Relaxed structures from a DFT study of the reaction Cl* + H* → HCl(g) (recombinative desorption) at the two atoms of one dimer (Ge-Cl and Ge-H) on otherwise clean Si(001)-2×1, with its top three layers of Ge

They can include metastable forms and reference structures, such as a clean host or a free molecule. Learned potentials proposed many of the starting structures, and made any amorphous part.

A slab (ClGe48H33Si64), relaxed in r2SCAN+rVV10 with the first 64 atoms held:
146
Lattice="15.3748 0 0 0 15.3748 0 0 0 25" pbc="T T F"
H 1.922 0.789 6
H 5.766 0.789 6
H 9.609 0.789 6
H 13.453 0.789 6
H 1.922 3.055 6
H 5.766 3.055 6
H 9.609 3.055 6
H 13.453 3.055 6
H 1.922 4.633 6
H 5.766 4.633 6
H 9.609 4.633 6
H 13.453 4.633 6
H 1.922 6.899 6
H 5.766 6.899 6
H 9.609 6.899 6
H 13.453 6.899 6
H 1.922 8.476 6
H 5.766 8.476 6
H 9.609 8.476 6
H 13.453 8.476 6
H 1.922 10.742 6
H 5.766 10.742 6
H 9.609 10.742 6
H 13.453 10.742 6
H 1.922 12.32 6
H 5.766 12.32 6
H 9.609 12.32 6
H 13.453 12.32 6
H 1.922 14.586 6
H 5.766 14.586 6
H 9.609 14.586 6
H 13.453 14.586 6
Si 1.922 1.922 6.968
Si 5.766 1.922 6.968
Si 9.609 1.922 6.968
Si 13.453 1.922 6.968
Si 1.922 5.766 6.968
Si 5.766 5.766 6.968
Si 9.609 5.766 6.968
Si 13.453 5.766 6.968
Si 1.922 9.609 6.968
Si 5.766 9.609 6.968
Si 9.609 9.609 6.968
Si 13.453 9.609 6.968
Si 1.922 13.453 6.968
Si 5.766 13.453 6.968
Si 9.609 13.453 6.968
Si 13.453 13.453 6.968
Si 0 1.922 8.327
Si 3.844 1.922 8.327
Si 7.687 1.922 8.327
Si 11.531 1.922 8.327
Si 0 5.766 8.327
Si 3.844 5.766 8.327
Si 7.687 5.766 8.327
Si 11.531 5.766 8.327
Si 0 9.609 8.327
Si 3.844 9.609 8.327
Si 7.687 9.609 8.327
Si 11.531 9.609 8.327
Si 0 13.453 8.327
Si 3.844 13.453 8.327
Si 7.687 13.453 8.327
Si 11.531 13.453 8.327
Si 3.862 0 9.684
Si 7.647 0 9.694
Si 11.545 0 9.685
Si 15.333 0 9.69
Si 3.88 3.842 9.687
Si 7.671 3.842 9.678
Si 11.572 3.842 9.689
Si 15.356 3.844 9.681
Si 3.859 7.687 9.681
Si 7.654 7.687 9.686
Si 11.554 7.687 9.681
Si 15.332 7.687 9.692
Si 3.88 11.533 9.687
Si 7.672 11.533 9.679
Si 11.572 11.532 9.689
Si 15.356 11.532 9.681
Si 1.913 0.001 10.966
Si 9.597 0 10.978
Si 1.929 3.846 10.965
Si 9.616 3.849 10.964
Si 1.913 7.687 10.969
Si 9.604 7.688 10.963
Si 1.929 11.533 10.966
Si 9.617 11.527 10.965
Si 5.747 -0.001 11.115
Si 13.431 0 11.11
Si 5.784 3.834 11.098
Si 13.475 3.847 11.11
Si 5.753 7.687 11.099
Si 13.434 7.687 11.117
Si 5.784 11.539 11.099
Si 13.475 11.527 11.11
Ge 1.921 1.924 12.337
Ge 9.613 1.931 12.346
Ge 1.925 5.765 12.344
Ge 9.654 5.766 12.328
Ge 1.925 9.612 12.339
Ge 9.654 9.61 12.328
Ge 9.613 13.445 12.348
Ge 1.922 13.455 12.341
Ge 13.456 1.923 12.545
Ge 5.741 5.76 12.524
Ge 5.741 9.613 12.525
Ge 13.456 13.451 12.545
Ge 5.765 1.924 12.553
Ge 13.446 5.76 12.555
Ge 13.446 9.614 12.556
Ge 5.767 13.449 12.552
Ge 7.75 5.764 13.882
Ge 7.751 9.611 13.881
Ge 0.062 1.783 13.954
Ge 7.749 1.772 13.962
Ge 3.779 2.061 13.953
Ge 11.477 2.058 13.958
Ge 3.783 5.621 13.962
Ge 11.456 5.658 13.952
Ge 0.059 5.903 13.953
Ge 0.061 9.467 13.95
Ge 3.78 9.748 13.958
Ge 11.455 9.717 13.951
Ge 3.783 13.31 13.957
Ge 11.479 13.315 13.961
Ge 0.061 13.589 13.956
Ge 7.749 13.599 13.965
Ge 10.551 -0.001 14.778
Ge 0.981 3.844 14.779
Ge 8.736 3.787 14.816
Ge 2.867 7.684 14.782
Ge 0.982 11.526 14.775
Ge 8.737 11.585 14.821
Ge 2.861 15.372 14.774
Ge 8.485 7.687 15.149
Ge 10.967 7.687 15.173
Ge 0.503 -0.001 15.643
Ge 8.192 -0.001 15.648
Ge 3.343 3.837 15.65
Ge 11.098 3.86 15.647
Ge 0.505 7.686 15.641
Ge 3.343 11.53 15.649
Ge 11.1 11.512 15.649
H 11.427 7.689 16.638
Cl 7.577 7.687 17.141

A slab (Ge48H32Si64), relaxed in r2SCAN+rVV10 with the first 64 atoms held:
144
Lattice="15.3748 0 0 0 15.3748 0 0 0 25" pbc="T T F"
H 1.922 0.789 6
H 5.766 0.789 6
H 9.609 0.789 6
H 13.453 0.789 6
H 1.922 3.055 6
H 5.766 3.055 6
H 9.609 3.055 6
H 13.453 3.055 6
H 1.922 4.633 6
H 5.766 4.633 6
H 9.609 4.633 6
H 13.453 4.633 6
H 1.922 6.899 6
H 5.766 6.899 6
H 9.609 6.899 6
H 13.453 6.899 6
H 1.922 8.476 6
H 5.766 8.476 6
H 9.609 8.476 6
H 13.453 8.476 6
H 1.922 10.742 6
H 5.766 10.742 6
H 9.609 10.742 6
H 13.453 10.742 6
H 1.922 12.32 6
H 5.766 12.32 6
H 9.609 12.32 6
H 13.453 12.32 6
H 1.922 14.586 6
H 5.766 14.586 6
H 9.609 14.586 6
H 13.453 14.586 6
Si 1.922 1.922 6.968
Si 5.766 1.922 6.968
Si 9.609 1.922 6.968
Si 13.453 1.922 6.968
Si 1.922 5.766 6.968
Si 5.766 5.766 6.968
Si 9.609 5.766 6.968
Si 13.453 5.766 6.968
Si 1.922 9.609 6.968
Si 5.766 9.609 6.968
Si 9.609 9.609 6.968
Si 13.453 9.609 6.968
Si 1.922 13.453 6.968
Si 5.766 13.453 6.968
Si 9.609 13.453 6.968
Si 13.453 13.453 6.968
Si 0 1.922 8.327
Si 3.844 1.922 8.327
Si 7.687 1.922 8.327
Si 11.531 1.922 8.327
Si 0 5.766 8.327
Si 3.844 5.766 8.327
Si 7.687 5.766 8.327
Si 11.531 5.766 8.327
Si 0 9.609 8.327
Si 3.844 9.609 8.327
Si 7.687 9.609 8.327
Si 11.531 9.609 8.327
Si 0 13.453 8.327
Si 3.844 13.453 8.327
Si 7.687 13.453 8.327
Si 11.531 13.453 8.327
Si 3.865 0 9.685
Si 7.65 0 9.693
Si 11.549 0 9.683
Si 15.335 0 9.689
Si 3.881 3.843 9.688
Si 7.671 3.842 9.678
Si 11.572 3.844 9.69
Si 15.351 3.845 9.683
Si 3.857 7.687 9.682
Si 7.654 7.687 9.68
Si 11.553 7.687 9.685
Si 15.33 7.687 9.691
Si 3.88 11.532 9.688
Si 7.671 11.533 9.678
Si 11.572 11.531 9.69
Si 15.351 11.53 9.683
Si 1.915 0.001 10.965
Si 9.602 0 10.972
Si 1.927 3.844 10.963
Si 9.613 3.845 10.964
Si 1.91 7.687 10.968
Si 9.595 7.688 10.963
Si 1.927 11.533 10.964
Si 9.614 11.532 10.964
Si 5.75 -0.001 11.116
Si 13.435 0 11.109
Si 5.788 3.834 11.101
Si 13.47 3.856 11.118
Si 5.756 7.686 11.093
Si 13.436 7.687 11.12
Si 5.787 11.539 11.101
Si 13.471 11.518 11.118
Ge 1.923 1.924 12.337
Ge 9.617 1.925 12.344
Ge 1.924 5.763 12.34
Ge 9.678 5.765 12.333
Ge 1.924 9.613 12.338
Ge 9.678 9.611 12.332
Ge 1.924 13.454 12.339
Ge 9.618 13.451 12.346
Ge 13.458 1.924 12.543
Ge 5.747 5.767 12.523
Ge 5.747 9.606 12.523
Ge 13.459 13.45 12.542
Ge 5.77 1.924 12.556
Ge 13.426 5.769 12.57
Ge 13.426 9.606 12.571
Ge 5.772 13.449 12.555
Ge 7.739 5.758 13.926
Ge 0.055 5.904 13.948
Ge 0.057 9.466 13.947
Ge 7.739 9.612 13.926
Ge 0.064 1.783 13.953
Ge 7.757 1.773 13.962
Ge 3.782 2.062 13.952
Ge 11.483 2.065 13.958
Ge 3.784 5.623 13.957
Ge 11.446 5.766 14
Ge 11.446 9.61 14
Ge 3.783 9.75 13.956
Ge 3.785 13.312 13.954
Ge 11.485 13.31 13.961
Ge 0.063 13.587 13.954
Ge 7.757 13.597 13.964
Ge 2.863 -0.001 14.774
Ge 10.563 0 14.775
Ge 0.979 3.847 14.777
Ge 8.779 3.783 14.803
Ge 2.865 7.686 14.777
Ge 8.872 7.685 14.826
Ge 0.98 11.523 14.774
Ge 8.778 11.586 14.806
Ge 0.504 -0.001 15.641
Ge 3.342 3.839 15.646
Ge 11.124 3.889 15.625
Ge 0.506 7.685 15.637
Ge 11.211 7.688 15.592
Ge 3.344 11.533 15.645
Ge 11.124 11.484 15.627
Ge 8.203 15.373 15.648
